Relaxed surfaces of InY17Bi6O36 (P1)

Miller indices refer to the conventional cell with roughly a = 9.7 Å, b = 9.7 Å, c = 11.5 Å, alpha = 90.0°, beta = 90.0°, gamma = 60.0°. A slab's termination, or an adsorbate's site, needn't be the most stable one. Unless it was free, the lattice is the bulk crystal's, which may come from another functional.

A (001) slab (12 Bi, 2 In, 72 O and 34 Y atoms), relaxed in r2SCAN with the first 42 atoms held:
120
Lattice="9.6741 0 0 0.0066 16.7424 0 0 0 26.7578" pbc="T T F"
Bi 4.847 8.357 11.472
Bi 0.014 16.728 11.472
O 2.066 5.375 12.224
O 8.848 7.425 12.238
O 6.907 13.747 12.224
O 4.014 15.796 12.238
O 8.45 3.837 12.269
O 3.616 12.209 12.269
Y 2.482 3.094 12.839
Y 7.322 11.465 12.839
Y 5.765 0.558 12.865
Y 6.307 4.661 12.898
Y 0.931 8.93 12.865
Y 1.474 13.032 12.898
O 1.063 1.331 13.024
O 5.903 9.703 13.024
O 7.992 0.231 13.06
O 5.506 6.775 13.064
O 3.158 8.602 13.06
O 0.673 15.146 13.064
Bi 0.019 5.567 13.378
Bi 4.859 13.938 13.378
O 3.808 1.421 13.627
O 8.648 9.792 13.627
O 4.204 4.351 13.662
O 9.045 12.722 13.662
O 6.521 2.538 13.822
O 1.687 10.909 13.822
Y 8.785 2.198 13.886
Y 3.388 6.444 13.868
Y 7.252 8.044 13.872
Y 3.951 10.57 13.886
Y 8.228 14.815 13.868
Y 2.418 16.415 13.872
O 0.925 3.657 14.516
O 7.623 5.79 14.51
O 1.2 7.242 14.488
O 5.766 12.029 14.516
O 2.79 14.162 14.51
O 6.04 15.613 14.488
Bi 4.789 2.742 15.3
Bi 9.629 11.114 15.3
Bi 4.823 13.939 7.476
O 3.68 1.199 8.722
O 6.78 2.539 8.707
O 4.114 4.518 8.707
O 8.565 9.644 8.745
O 5.463 12.425 8.724
O 3.205 14.144 8.744
O 5.838 15.233 8.723
O 1.885 10.953 8.771
O 8.926 12.904 8.762
Y 7.269 0.462 9.133
O 0.691 3.908 9.069
O 7.906 5.804 9.095
O 1.101 6.99 9.06
Y 6.447 10.208 9.139
Y 1.57 1.946 9.178
Y 5.745 6.02 9.212
Y 2.381 8.703 9.178
Y 0.844 14.398 9.165
O 9.087 1.531 9.819
Bi 4.847 2.814 9.756
O 3.783 7.068 9.819
O 6.527 8.124 9.829
O 4.282 10.01 9.809
Bi 0.014 11.101 9.827
O 8.567 15.391 9.76
O 1.707 16.374 9.847
Y 8.316 3.789 9.894
Y 2.25 5.271 9.872
Y 8.832 7.612 9.895
Y 3.387 12.022 10.033
Y 7.204 13.632 9.994
Y 3.935 16.167 10.003
O 5.871 0.461 10.69
O 2.593 2.942 10.728
O 7.179 11.439 10.665
O 1.482 13.148 10.712
O 6.119 4.638 10.775
O 1.029 9.123 10.755
O 3.346 6.295 16.05
O 7.32 8.058 16.037
O 3.914 10.405 16.023
O 8.409 14.856 15.984
O 2.192 16.578 15.965
O 8.731 2.246 16.082
Y 7.32 5.883 16.728
Y 1.447 7.439 16.732
Y 0.948 3.301 16.756
Y 5.695 11.88 16.849
O 1.059 12.423 16.812
O 5.412 1.227 16.865
O 5.952 4.096 16.893
Bi 4.863 8.364 16.925
Y 2.584 14.26 16.873
Y 6.203 15.728 16.86
O 0.475 9.464 16.998
O 7.983 11.403 17.025
O 3.169 3.058 17.067
Bi 0.039 16.663 17.053
In 3.265 0.838 17.48
In 8.07 9.335 17.475
Y 2.466 10.815 17.525
Y 7.245 2.296 17.575
Y 4.013 5.069 17.611
Y 8.758 13.473 17.555
O 6.579 13.717 17.627
O 3.728 12.531 17.688
O 4.111 15.688 17.697
O 2.947 8.576 17.926
O 7.694 0.239 18.046
O 8.682 4.23 18.008
O 1.627 5.35 18.001
O 5.588 6.554 17.985
O 9.041 7.043 17.96
O 6.058 9.771 18.013
O 1.279 1.485 18.054
O 0.739 14.906 18.062
Bi 9.663 5.559 19.254

A (001) slab (6 Bi, 1 In, 36 O and 17 Y atoms), relaxed in r2SCAN with the first 20 atoms held:
60
Lattice="9.6665 0 0 4.8375 8.3777 0 0 0 25.9847" pbc="T T F"
Bi 4.854 8.377 11.472
O 2.824 2.997 12.238
O 6.045 4.477 12.224
O 5.731 0.859 12.269
Y 8.228 3.697 12.839
Y 12.066 5.271 12.865
Y 8.784 7.793 12.898
O 9.045 1.586 13.024
O 13.463 7.037 13.06
O 6.553 8.156 13.064
Bi 4.855 2.8 13.378
O 10.34 4.008 13.627
O 8.001 5.817 13.662
O 10.729 6.916 13.822
Y 7.318 0.329 13.886
Y 1.489 1.925 13.872
Y 5.78 6.156 13.868
O 3.627 1.12 14.51
O 6.962 2.63 14.516
O 3.995 4.66 14.488
Bi 4.843 2.779 7.479
O 3.872 1.487 8.79
O 6.465 2.591 8.765
O 10.432 3.883 8.824
O 4.205 4.293 8.753
O 7.846 5.802 8.823
O 10.787 7.089 8.831
Y 8.856 2.316 9.102
Y 12.93 6.502 9.103
Y 7.282 7.944 9.126
O 7.978 0.311 9.72
O 1.137 1.332 9.734
O 5.439 6.742 9.69
Bi 9.685 5.586 9.918
Y 6.284 4.674 10.04
Y 5.758 0.604 10.077
Y 2.511 3.106 10.059
O 8.205 3.565 10.632
O 12.181 5.332 10.654
O 8.675 7.867 10.675
Bi 9.655 5.523 15.404
O 1.209 1.741 15.949
O 7.568 0.222 15.993
O 5.821 6.414 15.966
O 11.341 5.311 16.766
O 9.091 7.149 16.797
Y 3.462 0.985 16.916
Y 7.134 2.494 16.905
Y 3.968 4.884 16.888
O 8.698 4.27 17.078
Bi 0.063 0.012 17.201
In 10.563 3.229 17.478
Y 11.272 7.521 17.491
O 5.546 1.127 17.614
O 5.937 4.204 17.571
Y 7.222 5.968 17.571
O 2.953 3.034 17.663
O 9.034 1.858 18.126
O 13.298 6.777 18.073
O 6.864 8.088 18.127

A (120) slab (18 Bi, 3 In, 108 O and 51 Y atoms), relaxed in r2SCAN with the first 66 atoms held:
180
Lattice="11.4578 0 0 -0.0298 16.7497 0 0 0 29.7976" pbc="T T F"
Bi 1.916 2.798 12.478
Bi 7.646 2.813 12.504
Bi 0 8.386 12.485
Bi 5.717 8.364 12.453
Bi 3.818 14.008 12.539
Bi 9.482 13.968 12.476
O 9.269 4.386 13.125
O 1.585 9.975 13.115
O 5.574 15.52 13.201
O 3.045 4.705 13.318
O 6.809 10.248 13.332
O 10.615 15.827 13.343
Y 5.236 5.022 13.378
Y 9.012 10.592 13.38
Y 1.354 16.178 13.389
O 9.235 1.447 13.537
O 1.595 7.028 13.524
O 5.335 12.613 13.538
O 3.058 1.061 13.678
O 6.861 6.667 13.704
O 10.644 12.255 13.686
Y 9.056 6.485 13.941
Y 1.388 12.067 13.945
Y 5.251 0.885 13.965
O 5.99 3.051 14.171
O 9.847 8.627 14.173
O 2.146 14.195 14.175
O 0.808 3.009 14.598
O 4.579 8.576 14.636
O 8.312 14.167 14.574
In 6.2 14.228 14.847
Y 10.065 3.122 14.867
Y 2.397 8.698 14.869
Y 1.434 5.277 14.955
Y 5.217 10.827 14.954
Y 9.005 16.437 14.959
O 10.678 5.406 15.294
O 3.014 10.994 15.271
O 6.851 16.677 15.361
O 5.339 5.365 15.637
O 9.146 10.942 15.626
O 1.54 16.526 15.625
Y 2.428 1.902 15.849
Y 10.017 13.069 15.843
Y 6.236 7.476 15.863
O 4.612 1.675 16.125
O 8.432 7.272 16.103
O 0.761 12.836 16.127
O 6.1 12.54 16.239
O 9.901 1.358 16.273
O 2.196 6.945 16.274
O 4.613 14.833 16.309
Y 6.195 3.375 16.403
O 8.393 3.688 16.422
Y 10.022 8.961 16.407
Y 2.393 14.531 16.387
O 0.754 9.307 16.456
O 2.362 4.033 16.686
O 6.088 9.599 16.69
O 9.882 15.174 16.654
Bi 0.02 0.016 17.32
Bi 9.501 5.598 17.311
Bi 1.906 11.178 17.313
Bi 7.635 11.192 17.339
Bi 5.707 16.744 17.288
Bi 3.838 5.638 17.374
Bi 0.269 0.036 7.428
Bi 7.885 11.204 7.439
Bi 4.145 5.619 7.533
O 1.264 1.583 8.332
O 8.91 12.741 8.325
O 9.869 0.186 8.447
O 5.167 7.146 8.413
O 6.041 11.358 8.487
O 2.279 5.76 8.574
Y 9.022 2.29 8.758
Y 1.42 7.878 8.775
O 8.671 9.971 8.833
Y 5.197 13.475 8.773
O 1.004 15.566 8.841
O 6.999 2.133 8.93
O 10.63 3.843 8.886
O 4.98 4.452 8.942
O 3.026 9.42 8.871
O 3.166 13.424 8.913
O 6.822 14.989 8.901
O 10.846 7.786 8.959
Y 1.277 3.711 9.143
Y 5.125 9.299 9.141
Y 8.93 14.881 9.122
O 4.506 0.197 9.931
O 8.258 5.786 9.878
O 0.684 11.393 9.935
Y 9.022 7.984 10.043
Y 2.368 0.295 10.068
Y 5.235 2.398 10.073
In 6.2 5.882 10.125
Y 9.993 11.465 10.069
Y 1.388 13.587 10.064
O 2.874 2.571 10.389
O 10.479 13.727 10.418
O 6.691 8.144 10.459
O 9.346 2.477 10.861
Y 9.98 4.791 10.894
O 1.762 8.07 10.866
Y 2.379 10.379 10.907
O 5.501 13.652 10.879
Y 6.193 15.95 10.911
O 0.861 4.638 11.113
O 4.704 10.233 11.093
O 8.512 15.83 11.082
O 9.808 9.708 11.449
O 6.061 4.142 11.457
O 2.12 15.298 11.454
O 4.622 6.476 11.622
Y 10.082 0.59 11.719
O 0.776 0.941 11.706
Y 2.451 6.152 11.68
Y 6.229 11.76 11.723
O 8.384 12.074 11.685
O 6.108 1.236 11.898
O 9.901 6.817 11.861
O 2.369 12.415 11.897
O 1.543 1.67 17.91
O 5.608 7.171 17.939
O 10.674 7.394 17.921
O 9.288 12.763 17.9
O 3.073 12.996 17.916
O 6.882 1.836 17.989
Y 9.041 2.189 18.106
Y 1.316 7.784 18.14
Y 5.19 13.392 18.094
O 9.237 9.8 18.281
O 1.684 15.408 18.299
O 5.407 4.246 18.408
O 10.486 3.881 18.724
O 3.002 9.301 18.744
O 6.811 14.963 18.709
Y 5.143 9.184 18.918
Y 8.971 14.776 18.884
Y 1.175 3.657 18.993
O 9.635 0.199 19.116
O 5.664 11.418 19.125
O 1.757 5.836 19.238
O 8.411 6.24 19.316
In 6.348 5.862 19.54
O 0.911 11.532 19.468
O 4.751 0.418 19.552
Y 10.181 11.394 19.629
Y 2.558 0.285 19.683
Y 9.738 8.176 19.985
Y 2.247 13.699 20.037
Y 6.268 2.505 20.092
O 0.566 8.454 20.138
O 4.51 13.98 20.123
O 8.5 2.622 20.164
O 5.377 7.449 20.509
O 9.573 13.271 20.547
O 1.905 2.206 20.601
Y 9.282 4.679 20.695
Y 2.15 10.024 20.7
Y 5.972 15.65 20.705
O 6.902 4.491 20.976
O 9.551 10.007 21.03
Y 5.032 12.079 21.15
O 2.142 15.538 21.055
Y 9.004 0.806 21.198
Y 0.966 6.53 21.2
O 4.556 9.854 21.22
O 8.298 15.446 21.189
O 0.338 4.324 21.301
O 10.28 6.542 21.349
O 2.891 12.006 21.338
O 6.784 0.871 21.401
O 6.601 13.42 21.945
O 2.607 7.916 21.975
O 10.626 1.741 22.242
Bi 4.634 8.094 22.303
Bi 8.602 13.732 22.294
Bi 0.954 2.665 22.393

A (210) slab (18 Bi, 3 In, 108 O and 51 Y atoms), relaxed in r2SCAN with the first 69 atoms held:
180
Lattice="11.4578 0 0 -0.0283 16.7423 0 0 0 29.8793" pbc="T T F"
Bi 9.492 2.801 12.489
Bi -0.008 8.374 12.495
Bi 5.708 8.391 12.46
Bi 7.617 13.943 12.513
Bi 1.888 13.959 12.487
Bi 3.829 2.766 12.555
O 2.187 4.372 13.138
O 9.873 9.952 13.134
O 6.082 15.569 13.131
O 8.424 4.683 13.337
O 4.583 10.238 13.335
O 0.743 15.814 13.331
Y 6.227 4.993 13.393
Y 2.4 10.591 13.394
Y 9.999 16.176 13.391
O 2.157 1.441 13.534
O 9.838 7.032 13.547
O 5.962 12.619 13.551
O 8.323 1.082 13.709
O 4.57 6.605 13.733
O 0.78 12.227 13.728
In 6.211 0.876 13.898
Y 2.389 6.465 13.956
Y 10.036 12.05 13.96
O 5.584 2.947 14.195
O 1.576 8.622 14.186
O 9.24 14.191 14.186
O 10.625 2.977 14.533
O 6.8 8.57 14.531
O 3.017 14.183 14.558
Y 1.364 3.113 14.859
Y 9.003 8.7 14.853
Y 6.166 10.846 14.947
Y 5.208 14.29 14.863
Y 2.375 16.436 14.93
Y 10.013 5.263 14.952
O 8.365 10.986 15.227
O 4.595 16.654 15.153
O 0.745 5.393 15.275
O 6.079 5.337 15.645
O 9.864 16.525 15.62
O 2.333 10.93 15.658
Y 5.209 7.454 15.842
Y 9.015 1.882 15.868
Y 1.406 13.05 15.872
O 3.005 7.263 16.145
O 10.65 12.822 16.152
O 1.551 1.35 16.278
O 6.861 1.654 16.277
O 9.137 6.929 16.277
O 5.311 12.504 16.289
Y 5.232 3.342 16.409
O 3.039 3.678 16.418
Y 1.379 8.948 16.413
O 10.635 9.266 16.446
Y 9.027 14.533 16.411
O 6.832 14.829 16.451
O 9.216 3.993 16.682
O 5.326 9.573 16.682
O 1.567 15.164 16.674
Bi 0 0.001 17.332
Bi 5.717 0.018 17.297
Bi 1.897 5.586 17.324
Bi 7.626 5.57 17.35
Bi 9.473 11.17 17.326
Bi 3.809 11.136 17.392
O 9.882 1.579 17.971
O 6.091 7.196 17.968
O 2.167 12.741 17.975
Bi 0.959 5.563 7.537
Bi 11.274 0.278 7.606
Bi 9.366 11.362 7.748
O 10.391 5.868 7.929
O 2.096 12.998 8.31
O 10.063 1.732 8.411
O 6.707 7.521 8.507
O 0.851 3.781 8.584
O 8.259 12.913 8.553
Y 8.852 7.376 8.658
O 8.361 9.785 8.675
O 2.026 9.66 8.764
Y 5.974 13.239 8.763
O 10.239 15.638 8.77
O 1.476 0.35 8.872
Y 3.025 2.463 8.871
O 4.786 3.863 8.926
O 4.548 14.811 8.873
Y 9.834 3.864 9.144
Y 2.397 14.866 9.114
O 1.777 6.274 9.267
In 6.111 9.334 9.28
O 5.359 11.246 9.283
O 10.581 11.467 9.427
O 4.362 1.075 9.517
O 8.187 5.456 9.574
Y 1.561 11.497 9.691
Y 5.892 5.764 9.849
O 6.981 0.193 9.888
Y 9.056 0.392 10.063
Y 6.112 2.301 10.127
Y 2.476 8.208 10.122
Y 10.088 13.754 10.107
O 4.683 7.966 10.289
O 8.412 2.615 10.398
O 9.532 8.036 10.608
O 0.708 13.834 10.553
Y 5.155 16.006 10.746
O 2.178 2.661 10.85
O 6.039 13.642 10.821
Y 1.331 4.794 11.018
Y 9.064 10.297 10.99
O 10.621 4.597 11.084
O 2.867 15.712 11.21
O 6.883 10.021 11.273
O 9.168 15.298 11.431
O 5.566 4.129 11.471
O 1.462 9.745 11.517
Y 1.388 0.595 11.572
Y 5.163 11.722 11.613
O 3.039 12.018 11.564
O 10.667 0.935 11.698
Y 8.964 6.137 11.688
O 6.844 6.55 11.792
O 9.306 12.352 11.781
O 1.647 6.81 11.895
O 5.351 1.223 11.983
O 0.701 7.355 17.941
O 4.618 1.897 18.097
Y 2.452 2.21 18.07
Y 9.991 7.782 18.082
O 8.42 13.084 18.067
Y 6.283 13.303 18.104
O 9.791 15.438 18.329
O 5.908 4.314 18.394
O 2.089 9.782 18.433
O 0.948 3.739 18.706
In 6.424 9.172 18.722
O 8.488 9.393 18.75
O 4.738 14.738 18.798
O 1.826 0.313 18.935
Y 2.404 14.756 18.938
Y 9.984 3.604 19.036
O 9.291 5.87 19.13
O 5.928 11.236 19.066
O 10.614 11.513 19.187
O 6.692 0.223 19.358
O 2.947 5.984 19.495
Y 6.205 2.469 19.738
Y 5.059 5.947 19.67
Y 10.031 13.681 19.706
Y 9.067 0.375 19.785
Y 1.408 11.672 19.842
O 8.296 2.551 19.963
O 10.65 8.2 20.048
O 0.699 13.874 20.002
Y 1.342 8.263 20.054
O 5.84 7.967 20.509
Y 1.407 4.619 20.705
O 3.335 11.854 20.733
Y 5.188 15.789 20.69
O 10.921 0.634 20.794
Y 9.862 10.114 20.793
O 10.773 4.372 20.948
O 3.087 15.74 20.944
Y 1.49 0.501 21.036
O 8.757 15.12 21.008
O 5.099 4.147 21.09
O 0.571 10.073 21.109
Y 5.308 11.733 21.116
Y 10.099 6.454 21.168
O 2.427 2.606 21.344
O 0.832 6.581 21.409
O 9.028 12.289 21.351
O 6.162 13.8 21.369
O 5.209 1.279 21.475
O 8.705 8.238 21.92
O 6.419 10.316 22.296
Bi 4.235 2.808 22.41
Bi 6.696 8.324 22.42
Bi 8.049 13.779 22.369

A (11-1) slab (12 Bi, 2 In, 72 O and 34 Y atoms), relaxed in r2SCAN with the first 45 atoms held:
120
Lattice="9.6665 0 0 -4.8146 14.1933 0 0 0 28.3805" pbc="T T F"
O 0.871 5.09 12.029
O 5.692 0.252 12.077
O 5.743 9.804 12.072
O 1.686 1.638 12.447
O 6.522 6.369 12.432
O 1.7 11.052 12.483
Y -0.914 6.45 12.823
Y 3.954 11.15 12.824
Y 3.921 1.68 12.851
O 5.864 2.878 13.011
O 1.031 7.713 12.985
O -3.779 12.374 13.03
Bi -0.016 0.234 13.213
Bi 4.822 4.954 13.193
Bi -0.012 9.731 13.241
O 8.602 2.327 13.322
O 3.765 7.027 13.338
O -0.985 11.935 13.277
In 0.958 12.897 13.538
Y 0.903 3.483 13.562
Y 5.749 8.198 13.572
O 3.133 3.545 13.931
O 3.115 13.026 13.892
O -1.697 8.232 13.967
O -0.86 4.874 14.418
O 3.964 9.582 14.413
O 3.91 0.218 14.501
Y 7.192 3.194 14.864
Y 2.368 7.911 14.878
Y -2.436 12.668 14.871
O 5.455 4.587 15.422
O 0.642 9.272 15.448
O -4.207 14.012 15.451
O 1.162 12.542 15.742
O 1.188 3.096 15.865
O 6.013 7.863 15.897
O -2.736 10.803 16.036
O 6.911 1.355 16.068
O 2.071 6.058 16.072
Y 3.355 13.583 16.135
Y 3.355 4.091 16.152
Y -1.47 8.819 16.165
Bi 4.814 0.297 16.55
Bi -0.02 5.01 16.601
Bi 4.823 9.784 16.57
O -1.077 4.347 7.735
O 3.784 9.094 7.717
O -1.056 13.839 7.746
Y 6.996 3.132 8.291
Y 2.179 7.883 8.269
Y -2.659 12.619 8.269
O 5.328 4.375 8.612
O 0.505 9.11 8.63
O -4.34 13.839 8.613
O 2.111 5.891 9.249
O 6.936 1.137 9.281
O 1.361 3.004 9.272
O 6.195 7.741 9.257
O -2.693 10.632 9.264
O 1.369 12.445 9.265
Y 3.41 3.96 9.509
Bi 0.025 4.701 9.506
Y -1.42 8.7 9.516
Bi 4.869 9.436 9.493
Y 3.414 13.413 9.515
Bi 0.035 14.143 9.533
Y 1.499 1.09 10.228
Y 6.341 5.82 10.213
Y 1.51 10.543 10.242
O 7.499 3.788 10.346
O 2.704 8.542 10.32
O -2.164 13.277 10.328
O 3.671 2.064 10.615
O -1.184 6.801 10.596
O 3.653 11.524 10.624
O 9.024 0.539 11.096
O 4.19 5.298 11.07
O -0.63 10.007 11.11
Y 7.209 1.91 11.498
Y 2.386 6.675 11.478
Y -2.416 11.418 11.485
Y 1.416 1.152 16.987
Y 6.241 5.912 16.996
Y 1.415 10.652 16.958
O 7.634 4.053 17.054
O 2.844 8.797 17.058
O -1.986 13.508 17.069
O 3.555 2.178 17.221
O -1.29 6.899 17.246
O 3.53 11.68 17.193
O 4.126 5.407 18.03
O -0.714 10.138 18.036
O 8.922 0.678 18.058
Y 2.474 7.045 18.341
Y 7.313 2.336 18.364
Y -2.347 11.776 18.369
O 0.849 5.402 18.975
O 5.64 10.139 19.019
O 5.665 0.681 19.094
O 1.715 1.611 19.201
O 6.513 6.457 19.215
O 0.784 8.106 19.246
O 1.684 11.228 19.15
Y 3.934 2.043 19.338
O 5.624 3.405 19.311
Y 3.916 11.54 19.323
O -4.027 12.878 19.281
Y -0.904 6.738 19.378
In 1.063 3.559 19.848
O -0.848 2.889 19.907
O 3.891 7.459 19.988
O -0.949 12.169 20.019
Bi -0.06 0.43 20.104
Bi 4.731 5.182 20.095
Y 5.843 8.338 20.086
Bi -0.055 9.871 20.086
Y 1.01 13.051 20.123
O 3.006 3.735 20.495
O -1.71 8.425 20.577
O 3.123 13.125 20.618
